Relaxed structures: Fm-3m TiN(100) on P21/c Ba3P14(011)

12 cells of TiN(100) on 1 of Ba3P14(011), with [03-1] along [100]; the film is strained by +4.3% and −4.5% in the plane and +0.4% along its normal. The learned potential PET-MAD placed the film on the substrate, for up to three pairs of terminations. DFT then relaxed up to 6 Å on each side of the interface, with the rest of the substrate held and the rest of the film rigid, and the same atoms of each slab alone.

The interface (18 Ba, 72 N, 84 P and 72 Ti atoms), relaxed in r2SCAN+rVV10:
246
Lattice="6.5364 0 0 -0.0787 16.3874 0 0 0 51.84" pbc="T T F"
P 4.071 11.385 6.632
P 2.618 12.715 7.44
Ba 1.802 9.456 8.103
P 5.427 11.335 8.343
P 5.768 13.468 8.726
P 3.735 14.065 8.831
P 0.5 6.123 9.17
P 2.545 6.594 9.668
P 2.622 12.314 9.725
P 4.075 10.745 9.984
P 5.818 7.809 10.071
Ba 1.182 15.764 10.107
P 5.298 1.695 10.546
P 6.01 5.808 11.133
P 0.719 9.046 11.106
Ba 3.244 4.07 11.649
P 2.201 7.535 11.631
Ba 6.396 12.137 11.698
P 4.102 0.326 11.772
P 0.238 2.201 12.031
P 5.551 15.292 12.412
P 0.911 6.112 12.704
P 0.51 0.304 13.279
Ba 5.051 8.326 13.443
P 3.471 12.188 13.444
P 2.025 13.774 13.496
P 3.746 1.392 13.662
P 5.771 1.986 14.07
P 2.464 10.351 14.201
P 3.962 5.451 14.549
P 0.439 10.898 14.67
P 0.8 13.013 15.15
Ba 4.478 15.013 15.404
P 2.562 6.705 15.611
P 3.739 11.548 15.623
Ba 1.822 3.24 15.831
P 5.5 5.24 16.085
P 5.862 7.355 16.565
P 2.339 12.802 16.686
P 3.837 7.902 17.033
P 0.529 16.267 17.165
P 2.633 0.473 17.573
P 4.275 4.479 17.738
P 2.829 6.065 17.791
Ba 1.25 9.927 17.792
P 5.869 1.562 17.956
P 5.333 12.089 18.498
P 0.733 2.911 18.894
P 6.058 16.008 19.135
P 2.271 1.482 19.493
Ba 6.458 6.084 19.576
Ba 3.15 14.278 19.576
P 4.108 10.687 19.659
P 0.243 12.548 20.017
P 5.646 9.258 20.259
P 1.046 0.08 20.654
P 0.51 10.607 21.197
Ba 5.13 2.242 21.36
P 3.55 6.104 21.361
P 2.104 7.689 21.414
P 3.746 11.695 21.579
P 5.771 12.289 21.988
P 2.543 4.266 22.119
P 3.962 15.754 22.467
P 0.517 4.813 22.588
P 0.879 6.929 23.067
Ba 4.557 8.928 23.321
P 2.64 0.621 23.529
P 3.818 5.464 23.541
Ba 1.822 13.543 23.749
P 5.5 15.543 24.002
P 5.94 1.271 24.482
P 2.417 6.717 24.603
P 3.915 1.818 24.951
P 0.608 10.183 25.082
P 2.633 10.776 25.49
Ba 1.328 3.843 25.709
P 4.275 14.782 25.656
P 2.829 16.368 25.709
P 5.876 11.887 25.843
P 5.486 6.085 26.507
P 0.735 13.289 26.717
P 6.143 9.99 27.122
Ba 6.514 0.035 27.434
P 2.275 11.879 27.365
Ba 3.122 8.106 27.529
P 4.189 4.653 27.555
P 5.684 3.136 28.068
P 0.384 6.373 28.085
P 1.088 10.517 28.608
P 2.506 1.252 29.001
Ba 5.109 12.789 29.017
P 0.597 4.341 29.113
P 3.86 5.581 29.529
P 3.796 16.093 29.607
P 5.902 6.04 30.05
P 0.934 0.793 30.482
P 0.568 15.002 30.456
P 2.629 14.422 30.565
Ba 4.704 2.783 31.093
P 3.602 15.951 31.902
P 2.124 1.065 32.245
N 4.643 4.334 34.44
N 5.731 1.611 34.469
N 0.831 5.704 34.506
N 3.545 7.076 34.504
N 6.262 8.436 34.505
N 2.444 9.802 34.505
N 5.163 11.167 34.498
N 1.344 12.531 34.506
N 4.056 13.882 34.53
N 0.236 15.251 34.532
Ti 1.104 0.889 34.605
N 1.93 3.006 34.584
Ti 4.853 15.931 34.629
N 3.044 0.239 34.662
Ti 3.818 2.284 34.708
Ti 0.033 3.677 34.692
Ti 2.741 5.037 34.684
Ti 5.456 6.392 34.669
Ti 1.631 7.747 34.679
Ti 4.348 9.107 34.68
Ti 0.535 10.487 34.68
Ti 3.258 11.851 34.684
Ti 5.978 13.231 34.682
Ti 2.144 14.561 34.686
Ti 3.02 0.241 36.704
N 1.117 0.926 36.676
Ti 5.753 1.59 36.678
N 3.84 2.291 36.677
Ti 1.914 2.958 36.704
N 0.014 3.656 36.661
Ti 4.644 4.337 36.689
N 2.738 5.023 36.661
Ti 0.831 5.712 36.698
N 5.455 6.388 36.653
Ti 3.549 7.077 36.694
N 1.636 7.755 36.659
Ti 6.263 8.439 36.693
N 4.352 9.118 36.658
Ti 2.442 9.802 36.693
N 0.534 10.485 36.658
Ti 5.159 11.159 36.694
N 3.252 11.851 36.66
Ti 1.341 12.529 36.697
N 5.971 13.221 36.66
Ti 4.062 13.905 36.697
N 2.147 14.575 36.667
Ti 0.246 15.293 36.694
N 4.863 15.945 36.659
N 3.033 0.242 38.825
Ti 1.118 0.922 38.773
N 5.748 1.609 38.811
Ti 3.84 2.296 38.762
N 1.93 2.973 38.82
Ti 0.021 3.66 38.757
N 4.648 4.341 38.811
Ti 2.741 5.03 38.757
N 0.828 5.706 38.815
Ti 5.453 6.384 38.754
N 3.545 7.073 38.814
Ti 1.633 7.749 38.755
N 6.262 8.436 38.813
Ti 4.353 9.119 38.755
N 2.443 9.801 38.813
Ti 0.534 10.489 38.753
N 5.161 11.167 38.813
Ti 3.252 11.851 38.755
N 1.342 12.535 38.815
Ti 5.966 13.212 38.758
N 4.059 13.9 38.816
Ti 2.147 14.58 38.762
N 0.236 15.263 38.816
Ti 4.867 15.947 38.77
Ti 3.033 0.243 40.923
N 1.125 0.927 40.891
Ti 5.75 1.609 40.923
N 3.842 2.293 40.891
Ti 1.93 2.975 40.923
N 0.023 3.658 40.891
Ti 4.647 4.34 40.923
N 2.74 5.024 40.891
Ti 0.828 5.706 40.923
N 5.457 6.39 40.891
Ti 3.545 7.071 40.923
N 1.637 7.755 40.891
Ti 6.262 8.437 40.923
N 4.354 9.121 40.891
Ti 2.442 9.803 40.923
N 0.535 10.486 40.891
Ti 5.159 11.168 40.923
N 3.252 11.852 40.891
Ti 1.34 12.534 40.923
N 5.968 13.218 40.891
Ti 4.057 13.899 40.923
N 2.149 14.583 40.891
Ti 0.237 15.265 40.923
N 4.866 15.949 40.891
N 3.034 0.243 43.026
Ti 1.122 0.925 43.004
N 5.75 1.609 43.026
Ti 3.839 2.291 43.004
N 1.931 2.974 43.026
Ti 0.019 3.656 43.004
N 4.648 4.34 43.026
Ti 2.736 5.022 43.004
N 0.829 5.705 43.026
Ti 5.453 6.388 43.004
N 3.545 7.071 43.026
Ti 1.634 7.753 43.004
N 6.262 8.437 43.026
Ti 4.351 9.119 43.004
N 2.443 9.802 43.026
Ti 0.531 10.484 43.004
N 5.16 11.168 43.026
Ti 3.248 11.85 43.004
N 1.34 12.533 43.026
Ti 5.965 13.216 43.004
N 4.057 13.899 43.026
Ti 2.146 14.581 43.004
N 0.238 15.265 43.026
Ti 4.863 15.947 43.004
Ti 3.033 0.24 45.01
Ti 5.749 1.606 45.01
Ti 1.93 2.972 45.01
Ti 4.647 4.337 45.01
Ti 0.827 5.703 45.01
Ti 3.544 7.069 45.01
Ti 6.261 8.434 45.01
Ti 2.442 9.8 45.01
Ti 5.159 11.165 45.01
Ti 1.339 12.531 45.01
Ti 4.056 13.897 45.01
Ti 0.237 15.262 45.01
N 1.127 0.929 45.202
N 3.844 2.295 45.202
N 0.024 3.661 45.202
N 2.741 5.026 45.202
N 5.458 6.392 45.202
N 1.639 7.757 45.202
N 4.355 9.123 45.202
N 0.536 10.489 45.202
N 3.253 11.854 45.202
N 5.97 13.22 45.202
N 2.15 14.585 45.202
N 4.867 15.951 45.202

The slab of P21/c Ba3P14(011) alone (18 Ba and 84 P atoms), relaxed in r2SCAN+rVV10:
102
Lattice="6.5364 0 0 -0.0787 16.3874 0 0 0 40.32" pbc="T T F"
P 4.071 11.385 7.222
P 2.618 12.715 8.03
Ba 1.802 9.456 8.692
P 5.427 11.335 8.932
P 5.768 13.468 9.316
P 3.735 14.065 9.42
P 0.5 6.123 9.759
P 2.545 6.594 10.257
P 2.622 12.314 10.315
P 4.075 10.745 10.573
P 5.818 7.809 10.661
Ba 1.182 15.764 10.697
P 5.298 1.695 11.135
P 6.01 5.808 11.723
P 0.719 9.046 11.695
Ba 3.244 4.07 12.239
P 2.201 7.535 12.221
Ba 6.396 12.137 12.288
P 4.102 0.326 12.362
P 0.238 2.201 12.621
P 5.551 15.292 13.001
P 0.911 6.112 13.294
P 0.51 0.304 13.869
Ba 5.051 8.326 14.032
P 3.471 12.188 14.033
P 2.025 13.774 14.086
P 3.746 1.392 14.252
P 5.771 1.986 14.66
P 2.464 10.351 14.791
P 3.962 5.451 15.139
P 0.439 10.898 15.26
P 0.8 13.013 15.739
Ba 4.478 15.013 15.993
P 2.562 6.705 16.201
P 3.739 11.548 16.213
Ba 1.822 3.24 16.421
P 5.5 5.24 16.674
P 5.862 7.355 17.154
P 2.339 12.802 17.275
P 3.837 7.902 17.623
P 0.529 16.267 17.754
P 2.633 0.473 18.162
P 4.275 4.479 18.328
P 2.829 6.065 18.381
Ba 1.25 9.927 18.381
P 5.869 1.562 18.545
P 5.333 12.089 19.088
P 0.733 2.911 19.483
P 6.058 16.008 19.725
P 2.271 1.482 20.083
Ba 6.458 6.084 20.166
P 4.108 10.687 20.249
Ba 3.15 14.278 20.166
P 0.243 12.548 20.606
P 5.646 9.258 20.848
P 1.046 0.08 21.243
P 0.51 10.607 21.786
Ba 5.13 2.242 21.95
P 3.55 6.104 21.951
P 2.104 7.689 22.003
P 3.746 11.695 22.169
P 5.771 12.289 22.577
P 2.543 4.266 22.709
P 3.962 15.754 23.056
P 0.517 4.813 23.177
P 0.879 6.929 23.657
Ba 4.557 8.928 23.911
P 2.64 0.621 24.118
P 3.818 5.464 24.13
Ba 1.822 13.543 24.338
P 5.5 15.543 24.592
P 5.94 1.271 25.072
P 2.417 6.717 25.193
P 3.915 1.818 25.54
P 0.608 10.183 25.672
P 2.633 10.776 26.08
P 4.275 14.782 26.245
Ba 1.328 3.843 26.299
P 2.829 16.368 26.298
P 5.882 11.896 26.427
P 5.45 6.066 27.039
P 0.745 13.29 27.306
P 6.138 10.002 27.703
P 2.276 11.874 27.956
Ba 6.511 0.055 28.065
P 4.162 4.636 28.108
Ba 3.116 8.1 28.108
P 5.671 3.14 28.637
P 0.342 6.39 28.615
P 1.078 10.514 29.189
Ba 5.105 12.846 29.613
P 2.315 1.407 29.747
P 0.563 4.373 29.675
P 3.677 16.217 30.019
P 3.824 5.573 30.07
P 5.861 6.065 30.577
P 2.558 14.484 30.929
P 0.512 15.082 31.038
P 0.945 0.841 31.391
Ba 4.559 2.693 31.622
P 3.67 15.841 32.33
P 2.288 0.799 33.107

The strained slab of Fm-3m TiN(100) alone (72 N and 72 Ti atoms), relaxed in r2SCAN+rVV10:
144
Lattice="6.5364 0 0 -0.0787 16.3874 0 0 0 24" pbc="T T F"
N 3.04 0.247 6.661
N 5.757 1.613 6.661
N 1.937 2.978 6.661
N 4.654 4.344 6.661
N 0.835 5.71 6.661
N 3.552 7.075 6.661
N 6.268 8.441 6.661
N 2.449 9.806 6.661
N 5.166 11.172 6.661
N 1.346 12.538 6.661
N 4.063 13.903 6.661
N 0.244 15.269 6.661
Ti 1.13 0.93 6.84
Ti 3.847 2.296 6.84
Ti 0.027 3.661 6.84
Ti 2.744 5.026 6.84
Ti 5.461 6.392 6.84
Ti 1.641 7.758 6.84
Ti 4.359 9.123 6.84
Ti 0.539 10.489 6.84
Ti 3.256 11.854 6.84
Ti 5.973 13.22 6.84
Ti 2.153 14.585 6.84
Ti 4.87 15.952 6.84
N 1.13 0.931 8.816
N 3.847 2.296 8.816
N 0.027 3.661 8.816
N 2.744 5.027 8.816
N 5.461 6.394 8.816
N 1.642 7.759 8.816
N 4.358 9.123 8.816
N 0.539 10.49 8.816
N 3.256 11.856 8.816
N 5.973 13.221 8.816
N 2.154 14.586 8.816
N 4.871 15.952 8.816
Ti 3.039 0.247 8.852
Ti 5.756 1.612 8.852
Ti 1.937 2.98 8.852
Ti 4.655 4.347 8.852
Ti 0.834 5.71 8.852
Ti 3.551 7.074 8.852
Ti 6.269 8.442 8.852
Ti 2.45 9.808 8.852
Ti 5.166 11.172 8.852
Ti 1.346 12.538 8.852
Ti 4.064 13.905 8.852
Ti 0.245 15.271 8.852
Ti 1.129 0.93 10.907
Ti 3.847 2.296 10.907
Ti 0.028 3.662 10.907
Ti 2.745 5.027 10.907
Ti 5.461 6.393 10.907
Ti 1.642 7.759 10.907
Ti 4.359 9.125 10.907
Ti 0.539 10.489 10.907
Ti 3.256 11.854 10.907
Ti 5.973 13.221 10.907
Ti 2.154 14.587 10.907
Ti 4.871 15.953 10.907
N 3.04 0.248 10.971
N 5.757 1.614 10.971
N 1.937 2.979 10.971
N 4.654 4.345 10.971
N 0.835 5.711 10.971
N 3.552 7.076 10.971
N 6.269 8.441 10.971
N 2.449 9.807 10.971
N 5.166 11.173 10.971
N 1.346 12.538 10.971
N 4.064 13.904 10.971
N 0.244 15.27 10.971
N 1.131 0.932 13.045
N 3.848 2.298 13.045
N 0.029 3.663 13.045
N 2.746 5.029 13.045
N 5.463 6.394 13.045
N 1.643 7.76 13.045
N 4.36 9.126 13.045
N 0.541 10.491 13.045
N 3.258 11.857 13.045
N 5.975 13.223 13.045
N 2.155 14.588 13.045
N 4.872 15.954 13.045
Ti 3.039 0.248 13.076
Ti 5.756 1.614 13.076
Ti 1.937 2.979 13.076
Ti 4.653 4.345 13.076
Ti 0.834 5.711 13.076
Ti 3.551 7.076 13.076
Ti 6.268 8.442 13.076
Ti 2.448 9.807 13.076
Ti 5.165 11.173 13.076
Ti 1.346 12.539 13.076
Ti 4.063 13.904 13.076
Ti 0.243 15.27 13.076
N 3.04 0.248 15.18
Ti 1.128 0.93 15.158
N 5.757 1.613 15.18
Ti 3.845 2.296 15.158
N 1.937 2.979 15.18
Ti 0.025 3.661 15.158
N 4.654 4.345 15.18
Ti 2.742 5.027 15.158
N 0.835 5.71 15.18
Ti 5.459 6.392 15.158
N 3.552 7.076 15.18
Ti 1.64 7.758 15.158
N 6.269 8.441 15.18
Ti 4.357 9.124 15.158
N 2.449 9.807 15.18
Ti 0.537 10.489 15.158
N 5.166 11.173 15.18
Ti 3.254 11.855 15.158
N 1.347 12.538 15.18
Ti 5.971 13.22 15.158
N 4.064 13.904 15.18
Ti 2.152 14.586 15.158
N 0.244 15.27 15.18
Ti 4.869 15.952 15.158
Ti 3.039 0.245 17.163
Ti 5.755 1.611 17.163
Ti 1.936 2.977 17.163
Ti 4.653 4.342 17.163
Ti 0.834 5.708 17.163
Ti 3.55 7.073 17.163
Ti 6.268 8.439 17.163
Ti 2.448 9.805 17.163
Ti 5.165 11.17 17.163
Ti 1.345 12.536 17.163
Ti 4.062 13.901 17.163
Ti 0.243 15.267 17.163
N 1.133 0.934 17.355
N 3.85 2.3 17.355
N 0.03 3.665 17.355
N 2.747 5.031 17.355
N 5.464 6.397 17.355
N 1.645 7.762 17.355
N 4.361 9.128 17.355
N 0.542 10.493 17.355
N 3.259 11.859 17.355
N 5.976 13.225 17.355
N 2.156 14.59 17.355
N 4.873 15.956 17.355
